Relaxed structures: C2/m CuAl(11-2) on P63/mmc Sc2O2S(0001)

2 cells of CuAl(11-2) on 10 of Sc2O2S(0001), with [1-10] along [1-100]; the film is strained by +3.3% and −3.1% in the plane and +0.3% along its normal. The learned potential PET-MAD placed the film on the substrate, for up to three pairs of terminations. DFT then relaxed up to 6 Å on each side of the interface, with the rest of the substrate held and the rest of the film rigid, and the same atoms of each slab alone.

The interface (50 Al, 50 Cu, 60 O, 30 S and 60 Sc atoms), relaxed in r2SCAN+rVV10:
250
Lattice="0 6.1096 0 -17.6369 0 0 0 0 44.8" pbc="T T F"
O -14.112 2.038 7.172
O -10.585 2.038 7.172
O -7.058 2.038 7.172
O -3.53 2.038 7.172
O -0.003 2.038 7.172
O -15.876 5.092 7.172
O -12.348 5.092 7.172
O -8.821 5.092 7.172
O -5.294 5.092 7.172
O -1.766 5.092 7.172
Sc -15.877 1.018 7.749
Sc -12.35 1.018 7.749
Sc -8.823 1.018 7.749
Sc -5.295 1.018 7.749
Sc -1.768 1.018 7.749
Sc -14.114 4.072 7.749
Sc -10.586 4.072 7.749
Sc -7.059 4.072 7.749
Sc -3.532 4.072 7.749
Sc -0.004 4.072 7.749
S -15.877 3.054 9.532
S -12.35 3.054 9.532
S -8.822 3.054 9.532
S -5.295 3.054 9.532
S -1.768 3.054 9.532
S -14.114 6.109 9.532
S -10.586 6.109 9.532
S -7.059 6.109 9.532
S -3.531 6.109 9.532
S -0.004 6.109 9.532
Sc -15.877 1.016 11.32
Sc -12.349 1.016 11.32
Sc -8.822 1.016 11.32
Sc -5.295 1.016 11.32
Sc -1.767 1.016 11.32
Sc -14.113 4.071 11.32
Sc -10.586 4.071 11.32
Sc -7.058 4.071 11.32
Sc -3.531 4.071 11.32
Sc -0.003 4.071 11.32
O -14.114 2.036 11.836
O -10.586 2.036 11.836
O -7.059 2.036 11.836
O -3.532 2.036 11.836
O -0.004 2.036 11.836
O -15.877 5.091 11.836
O -12.35 5.091 11.836
O -8.823 5.091 11.836
O -5.295 5.091 11.836
O -1.768 5.091 11.836
O -15.873 1.018 13.466
O -12.346 1.018 13.466
O -8.818 1.018 13.466
O -5.291 1.018 13.466
O -1.764 1.018 13.466
O -14.11 4.073 13.466
O -10.582 4.073 13.466
O -7.055 4.073 13.466
O -3.527 4.073 13.466
O 0 4.073 13.466
Sc -14.11 2.036 13.99
Sc -10.582 2.036 13.99
Sc -7.055 2.036 13.99
Sc -3.527 2.036 13.99
Sc 0 2.036 13.99
Sc -15.873 5.091 13.99
Sc -12.346 5.091 13.99
Sc -8.818 5.091 13.99
Sc -5.291 5.091 13.99
Sc -1.764 5.091 13.99
S -14.11 0 15.783
S -10.582 0 15.783
S -7.055 0 15.783
S -3.527 0 15.783
S 0 0 15.783
S -15.873 3.055 15.783
S -12.346 3.055 15.783
S -8.818 3.055 15.783
S -5.291 3.055 15.783
S -1.764 3.055 15.783
Sc -14.11 2.036 17.575
Sc -10.582 2.036 17.575
Sc -7.055 2.036 17.575
Sc -3.527 2.036 17.575
Sc 0 2.036 17.575
Sc -15.873 5.091 17.575
Sc -12.346 5.091 17.575
Sc -8.818 5.091 17.575
Sc -5.291 5.091 17.575
Sc -1.764 5.091 17.575
O -15.873 1.018 18.099
O -12.346 1.018 18.099
O -8.818 1.018 18.099
O -5.291 1.018 18.099
O -1.764 1.018 18.099
O -14.11 4.073 18.099
O -10.582 4.073 18.099
O -7.055 4.073 18.099
O -3.527 4.073 18.099
O 0 4.073 18.099
O -14.111 2.038 19.722
O -10.578 2.023 19.722
O -7.05 2.022 19.723
O -3.528 2.036 19.734
O -0.015 2.044 19.74
O -15.887 5.109 19.725
O -12.338 5.091 19.71
O -8.811 5.078 19.712
O -5.29 5.081 19.728
O -1.776 5.093 19.73
Sc -15.873 1.032 20.247
Sc -12.349 1.011 20.234
Sc -8.824 0.998 20.233
Sc -5.291 1.002 20.236
Sc -14.112 4.083 20.245
Sc -10.588 4.064 20.229
Sc -7.061 4.06 20.222
Sc -3.525 4.074 20.238
Sc -1.766 1.017 20.252
Sc 0.001 4.087 20.257
S -8.803 3.017 22.009
S -5.29 3.005 22.031
S -15.877 3.116 22.016
S -12.337 3.08 22.014
S -10.548 6.043 22.024
S -14.075 6.095 22.005
S -7.072 6.059 22.032
S -3.554 0.008 22.069
S -0.07 0.006 22.057
S -1.811 3.102 22.098
Sc -12.34 1.026 23.729
Sc -15.863 1.131 23.737
Sc -7.015 3.937 23.73
Sc -5.384 0.947 23.848
Sc -8.832 0.973 23.829
Sc -10.56 3.922 23.789
Sc -3.621 4.082 23.78
Sc -1.732 1.105 23.871
Sc -14.116 4.068 23.932
Sc -0.013 4.108 23.943
O -10.575 1.94 24.211
O -14.035 2.022 24.227
O -0.007 2.096 24.237
O -15.869 5.226 24.218
O -7.098 1.955 24.311
O -5.385 5.033 24.362
O -3.606 1.977 24.474
O -8.739 4.943 24.484
O -12.205 5.113 24.495
O -1.974 5.211 24.603
Cu -15.73 5.93 26.11
Al -3.748 2.345 26.316
Cu -5.236 4.298 26.334
Al -8.792 4.535 26.267
Al -12.012 4.849 26.337
Al -2.502 4.904 26.387
Cu -14.386 4.07 26.71
Cu -10.453 2.914 26.805
Cu -6.395 2.096 27.004
Al -12.888 2.357 27.002
Cu -1.36 2.835 27
Al -16.846 4.007 26.956
Al -17.586 0.8 27.332
Al -8.874 1.024 27.309
Cu -15.4 1.944 27.294
Al -4.852 0.17 27.647
Cu -11.384 0.725 27.744
Cu -2.463 0.822 27.776
Cu -7.14 5.352 27.81
Al -13.916 6.074 27.834
Cu -1.046 4.906 28.406
Cu -9.897 4.983 28.375
Cu -8.357 3.077 28.616
Al -5.624 3.665 28.796
Cu -17.304 2.868 28.999
Al -14.699 3.607 29.09
Al -10.977 2.914 29.259
Al -2.204 2.938 29.323
Al -6.954 1.276 29.43
Cu -13.176 1.621 29.493
Cu -4.334 1.646 29.497
Al -15.802 1.171 29.643
Cu -0.754 0.784 29.799
Cu -9.543 0.864 29.78
Al -11.726 5.622 29.901
Al -2.952 5.642 29.868
Al -16.919 4.854 30.297
Al -8.059 4.878 30.253
Cu -5.521 5.646 30.285
Cu -14.293 5.609 30.353
Cu -12.83 3.65 30.893
Cu -4.05 3.679 30.853
Cu -11.417 1.681 31.425
Cu -2.598 1.681 31.425
Al -17.619 2.443 31.458
Al -8.801 2.443 31.458
Al -13.991 1.706 31.848
Al -5.173 1.706 31.848
Cu -16.164 0.389 31.979
Cu -7.346 0.389 31.979
Al -9.95 6.086 32.136
Al -1.132 6.086 32.136
Cu -12.557 5.672 32.293
Cu -3.738 5.672 32.293
Al -14.729 4.354 32.423
Al -5.911 4.354 32.423
Al -11.098 3.619 32.814
Al -2.279 3.619 32.814
Cu -17.288 4.383 32.845
Cu -8.47 4.383 32.845
Cu -15.872 2.391 33.376
Cu -7.053 2.391 33.376
Cu -14.425 0.386 33.897
Cu -5.607 0.386 33.897
Al -11.812 1.176 33.992
Al -2.994 1.176 33.992
Al -16.97 0.429 34.394
Al -8.152 0.429 34.394
Cu -10.352 5.234 34.458
Cu -1.534 5.234 34.458
Al -12.924 4.83 34.668
Al -4.106 4.83 34.668
Cu -15.537 4.409 34.818
Cu -6.718 4.409 34.818
Al -8.89 3.08 34.944
Al -0.072 3.08 34.944
Al -14.1 2.376 35.22
Al -5.281 2.376 35.22
Cu -11.438 3.113 35.337
Cu -2.619 3.113 35.337
Cu -10.1 1.088 35.977
Cu -1.282 1.088 35.977
Cu -17.475 5.227 36.415
Cu -8.656 5.227 36.415
Al -14.626 6.005 36.496
Al -5.808 6.005 36.496
Al -11.17 5.182 36.931
Al -2.352 5.182 36.931
Cu -13.344 3.947 37
Cu -4.525 3.947 37
Al -12.106 1.705 37.294
Al -3.288 1.705 37.294
Cu -9.705 3.161 37.277
Cu -0.886 3.161 37.277
Al -16.857 1.275 37.37
Al -8.038 1.275 37.37
Al -15.911 3.764 37.379
Al -7.093 3.764 37.379
Cu -14.495 1.907 37.693
Cu -5.676 1.907 37.693

The strained slab of C2/m CuAl(11-2) alone (50 Al and 50 Cu atoms), relaxed in r2SCAN+rVV10:
100
Lattice="0 6.1096 0 -17.6369 0 0 0 0 25.6" pbc="T T F"
Cu -15.748 5.994 7.034
Al -8.151 3.564 7.33
Cu -14.355 4.077 7.39
Al -16.893 3.951 7.516
Cu -5.608 4.015 7.464
Al -11.892 4.723 7.593
Al -3.015 4.671 7.613
Al -12.898 2.251 7.71
Al -4.018 2.253 7.687
Cu -10.434 2.806 7.71
Cu -1.504 2.8 7.805
Al -0.033 0.851 8.091
Al -8.923 0.958 8.091
Cu -6.522 1.805 8.094
Cu -15.387 1.987 8.116
Al -4.983 6.035 8.644
Cu -11.369 0.716 8.674
Cu -2.502 0.706 8.658
Al -13.933 6.056 8.677
Cu -7.307 5.357 8.756
Cu -9.808 4.877 9.029
Cu -1.025 4.86 9.14
Cu -17.3 2.875 9.761
Cu -8.473 2.918 9.797
Al -14.691 3.608 9.843
Al -5.877 3.544 9.889
Al -11.03 2.891 10.125
Al -2.225 2.879 10.157
Cu -13.21 1.594 10.323
Cu -4.386 1.588 10.32
Al -15.836 1.128 10.418
Al -7.034 1.144 10.441
Cu -9.636 0.749 10.611
Cu -0.766 0.732 10.614
Al -11.761 5.526 10.719
Al -2.955 5.546 10.731
Al -16.952 4.795 11.137
Al -8.171 4.819 11.18
Cu -14.339 5.566 11.205
Cu -5.522 5.571 11.195
Cu -12.876 3.593 11.743
Cu -4.067 3.596 11.75
Cu -11.458 1.609 12.275
Cu -2.64 1.609 12.275
Al -8.842 2.37 12.308
Al -0.024 2.37 12.308
Al -14.033 1.633 12.698
Al -5.215 1.633 12.698
Cu -16.206 0.317 12.829
Cu -7.387 0.317 12.829
Al -9.992 6.014 12.986
Al -1.174 6.014 12.986
Cu -12.598 5.599 13.143
Cu -3.78 5.599 13.143
Al -14.771 4.282 13.273
Al -5.953 4.282 13.273
Al -11.139 3.546 13.664
Al -2.321 3.546 13.664
Cu -17.33 4.311 13.695
Cu -8.511 4.311 13.695
Cu -15.913 2.319 14.225
Cu -7.095 2.319 14.225
Cu -14.467 0.313 14.747
Cu -5.648 0.313 14.747
Al -11.854 1.103 14.842
Al -3.035 1.103 14.842
Al -17.012 0.356 15.244
Al -8.194 0.356 15.244
Cu -10.394 5.161 15.308
Cu -1.575 5.161 15.308
Al -12.966 4.757 15.518
Al -4.148 4.757 15.518
Cu -15.578 4.336 15.668
Cu -6.76 4.336 15.668
Al -8.932 3.007 15.793
Al -0.113 3.007 15.793
Al -14.141 2.304 16.07
Al -5.323 2.304 16.07
Cu -11.479 3.04 16.187
Cu -2.661 3.04 16.187
Cu -10.142 1.016 16.827
Cu -1.323 1.016 16.827
Cu -17.516 5.155 17.265
Cu -8.698 5.155 17.265
Al -14.668 5.932 17.346
Al -5.849 5.932 17.346
Cu -13.385 3.875 17.849
Cu -4.567 3.875 17.849
Al -11.212 5.11 17.781
Al -2.393 5.11 17.781
Al -12.148 1.632 18.144
Al -3.329 1.632 18.144
Cu -9.747 3.088 18.127
Cu -0.928 3.088 18.127
Al -16.898 1.203 18.22
Al -8.08 1.203 18.22
Al -15.953 3.691 18.229
Al -7.135 3.691 18.229
Cu -14.537 1.834 18.543
Cu -5.718 1.834 18.543
